Relaxed structures: In0.9375Ga0.0625As0.875Sb0.125/Al0.375Ga0.625As0.0625Sb0.9375 on Al0.1875Ga0.8125Sb(001)

Each layer is strained to the substrate's lattice, and an alloy is one quasirandom cell.

Bulk In0.9375Ga0.0625As0.875Sb0.125, strained in its (001) plane (14 As, 1 Ga, 15 In and 2 Sb atoms), relaxed in r2SCAN+rVV10:
32
Lattice="8.655 0 0 0 8.655 0 0 0 12.2132" pbc="T T T"
In 4.341 0.003 0.786
In 0.002 4.24 0.847
In 4.327 4.322 0.774
In 8.645 0.085 0.862
As 2.184 0.014 2.317
As 6.473 0.014 2.315
As 2.193 4.313 2.348
As 6.463 4.313 2.345
In 6.456 2.132 3.846
In 2.184 6.51 3.846
In 6.47 6.523 3.824
In 2.198 2.145 3.868
As 8.64 2.146 5.318
As 8.64 6.511 5.316
As 4.341 2.046 5.406
As 4.341 6.607 5.404
Ga 4.335 0.015 6.847
In 4.408 4.315 6.765
In 8.562 4.329 6.786
In 8.652 0 6.865
As 2.279 0.026 8.276
As 6.379 0.017 8.28
Sb 2.17 4.312 8.374
As 6.471 4.306 8.37
In 6.386 6.512 9.809
In 6.467 2.136 9.894
In 2.28 6.611 9.894
In 2.183 2.055 9.978
As 8.634 2.138 11.447
Sb 8.64 6.513 11.442
As 4.345 2.149 11.477
As 4.355 6.503 11.482

Bulk Al0.375Ga0.625As0.0625Sb0.9375, strained in its (001) plane (6 Al, 1 As, 10 Ga and 15 Sb atoms), relaxed in r2SCAN+rVV10:
32
Lattice="8.655 0 0 0 8.655 0 0 0 12.1711" pbc="T T T"
Al 4.329 0.001 0.763
Ga 4.33 4.327 0.755
Al 8.654 4.342 0.776
Al 8.652 8.642 0.779
Sb 6.464 4.343 2.31
Sb 2.191 4.351 2.3
Sb 2.178 8.631 2.314
Sb 6.475 8.639 2.325
Al 2.171 2.169 3.804
Ga 6.478 2.17 3.814
Al 2.282 6.486 3.9
Ga 6.392 6.484 3.888
Sb 4.333 2.163 5.343
Sb 8.646 2.173 5.327
As 4.338 6.491 5.337
Sb 8.65 6.479 5.32
Ga 8.649 4.332 6.848
Ga 4.333 4.425 6.775
Ga 4.332 8.558 6.779
Al 8.647 8.648 6.85
Sb 2.179 4.347 8.333
Sb 6.475 4.347 8.339
Sb 2.189 8.636 8.345
Sb 6.463 8.636 8.353
Ga 2.186 2.17 9.853
Ga 6.468 2.171 9.854
Ga 2.169 6.486 9.881
Ga 6.485 6.485 9.883
Sb 4.329 2.174 11.402
Sb 8.653 2.164 11.387
Sb 4.329 6.482 11.405
Sb 8.652 6.492 11.394

A superlattice of the two layers (11 Al, 24 As, 14 Ga, 23 In and 24 Sb atoms), relaxed in r2SCAN:
96
Lattice="8.655 0 0 0 8.655 0 0 0 36.5744" pbc="T T T"
In 4.33 4.413 0.74
In 4.317 8.566 0.699
In 0.007 8.638 0.789
In 8.647 4.342 0.879
As 6.465 8.629 2.231
As 2.206 4.351 2.336
As 6.442 4.353 2.341
As 2.185 8.629 2.275
In 2.2 2.137 3.803
In 6.451 2.113 3.769
In 6.46 6.543 3.831
In 2.188 6.516 3.863
As 8.636 2.141 5.261
As 8.635 6.515 5.316
As 4.343 2.039 5.355
As 4.341 6.61 5.415
In 4.404 4.299 6.748
Ga 4.334 0.025 6.832
In 8.652 0.014 6.846
In 8.56 4.316 6.764
As 2.28 0.034 8.263
As 6.377 0.024 8.265
Sb 2.167 4.307 8.368
As 6.469 4.299 8.357
In 6.385 6.515 9.795
In 6.463 2.132 9.888
In 2.289 6.619 9.886
In 2.186 2.049 9.979
As 8.63 2.115 11.437
Sb 8.639 6.532 11.43
As 4.349 2.139 11.485
As 4.361 6.513 11.489
In 4.355 0.006 13.036
In 0.003 4.236 13.01
In 4.328 4.318 12.987
In 8.629 0.085 13.102
As 2.168 4.302 14.528
As 6.49 4.303 14.527
As 2.179 0.021 14.556
As 6.477 0.023 14.606
In 2.162 6.483 16.036
In 6.495 6.469 16.049
In 2.175 2.17 16.094
In 6.483 2.185 16.109
As 0.004 2.168 17.647
As 4.327 2.176 17.632
As 0.003 6.486 17.589
As 4.327 6.475 17.576
Ga 4.328 4.336 18.924
Al 0.004 4.355 18.911
Al 0 8.628 18.913
Al 4.33 8.642 18.873
Sb 2.185 8.624 20.437
Sb 6.472 8.632 20.446
Sb 2.18 4.36 20.45
Sb 6.478 4.351 20.453
Al 2.172 2.162 21.93
Ga 6.478 2.163 21.937
Al 2.283 6.495 22.041
Ga 6.397 6.494 22.025
Sb 4.333 2.164 23.472
Sb 8.647 2.171 23.458
As 4.34 6.495 23.476
Sb 8.653 6.485 23.465
Ga 4.334 4.425 24.912
Ga 4.334 8.562 24.917
Ga 8.65 4.331 24.985
Al 8.647 8.653 24.993
Sb 2.18 4.347 26.475
Sb 6.475 4.347 26.482
Sb 2.19 8.64 26.487
Sb 6.463 8.641 26.496
Ga 2.188 2.171 28.002
Ga 6.466 2.172 28.003
Ga 2.17 6.489 28.026
Ga 6.483 6.489 28.027
Sb 8.653 2.163 29.536
Sb 8.651 6.495 29.54
Sb 4.329 2.172 29.558
Sb 4.329 6.485 29.558
Al 4.327 0.001 31.097
Al 0 4.343 31.09
Ga 4.329 4.328 31.083
Al 8.653 8.642 31.104
Sb 6.471 4.342 32.633
Sb 2.183 4.351 32.621
Sb 2.172 8.632 32.648
Sb 6.48 8.638 32.657
Al 2.157 2.176 34.138
Ga 6.492 2.173 34.147
Al 2.278 6.478 34.23
Ga 6.398 6.477 34.222
Sb 4.328 2.174 35.645
Sb 0.001 6.462 35.649
As 4.333 6.478 35.64
Sb 8.648 2.19 35.672
